Relaxed surfaces of AcN (R3m)

Miller indices refer to the conventional cell with roughly a = 3.9 Å, c = 9.5 Å. A slab's termination, or an adsorbate's site, needn't be the most stable one. Unless it was free, the lattice is the bulk crystal's, which may come from another functional.

A (01-12) slab (6 Ac and 6 N atoms), relaxed in r2SCAN+rVV10 with the first 4 atoms held:
12
Lattice="3.9045 0 0 0 3.9074 0 0 0 29.7675" pbc="T T F"
N 0.23 0 13.424
Ac 1.959 1.954 13.582
N 2.185 1.954 16.186
Ac 0.01 0 16.344
Ac 1.943 1.954 8.063
N 0.247 0 8.244
N 2.043 1.954 10.615
Ac 3.897 0 10.746
Ac 1.946 1.954 19.081
N 0.052 0 19.206
N 2.135 1.954 21.544
Ac 3.889 0 21.746

A (12-32) slab (13 Ac and 13 N atoms), relaxed in r2SCAN+rVV10 with the first 10 atoms held:
26
Lattice="5.5238 0 0 -2.7556 6.1739 0 0 0 30.6971" pbc="T T F"
N 5.365 0.213 12.842
Ac 2.761 0.001 12.913
Ac 0.001 2.471 14.148
N 2.606 2.683 14.078
N -0.154 5.153 15.313
Ac 2.765 4.941 15.384
N -0.158 1.449 16.549
Ac 2.761 1.238 16.619
N 2.606 3.919 17.784
Ac 0.001 3.708 17.855
Ac 2.777 2.71 8.066
N -0.314 2.738 8.386
N 2.689 4.764 9.346
Ac 0.004 4.929 9.281
N 2.6 1.456 10.207
Ac -0.019 1.167 10.255
N -0.052 3.968 11.648
Ac 2.768 3.675 11.658
Ac 0.008 0.089 18.998
N 2.698 0.006 19.093
Ac 2.757 2.65 20.443
N -0.144 2.482 20.461
N 2.678 5.309 21.34
Ac 0.012 5.121 21.428
N 2.449 1.156 22.324
Ac 0.014 1.178 22.613

A (02-21) slab (18 Ac and 18 N atoms), relaxed in r2SCAN+rVV10 with the first 16 atoms held:
36
Lattice="6.761 0 0 2.2582 7.4815 0 0 0 30.7947" pbc="T T F"
Ac 3.383 3.06 12.898
Ac 4.512 6.801 12.898
N 0.87 1.778 13.684
N 1.999 5.519 13.684
Ac 5.634 0.34 14.564
Ac 6.763 4.081 14.564
N 4.251 2.798 15.35
N 5.38 6.539 15.35
Ac 2.254 1.361 16.23
Ac 3.383 5.101 16.23
N 6.502 0.078 17.016
N 7.631 3.819 17.016
Ac 5.634 2.381 17.896
Ac 6.763 6.122 17.896
N 3.122 1.099 18.682
N 4.251 4.839 18.682
Ac 6.115 0.131 8.023
N 5.288 2.144 9.031
N 6.552 6.457 9.037
Ac 4.662 4.74 9.442
Ac 3.132 1.135 9.724
N 3.021 7.161 9.945
N 2.133 3.389 10.737
Ac 7.906 5.724 11.144
Ac 6.716 2.11 11.173
N 5.445 4.515 11.774
N 4.154 0.729 12.142
Ac 2.245 3.469 19.479
Ac 3.224 7.276 19.632
N 6.162 1.885 20.244
N 7.962 5.727 20.625
Ac 5.612 4.384 21.02
Ac 4.18 0.859 21.259
N 3.422 3.323 21.704
N 4.388 6.432 21.723
Ac 2.547 5.325 22.665
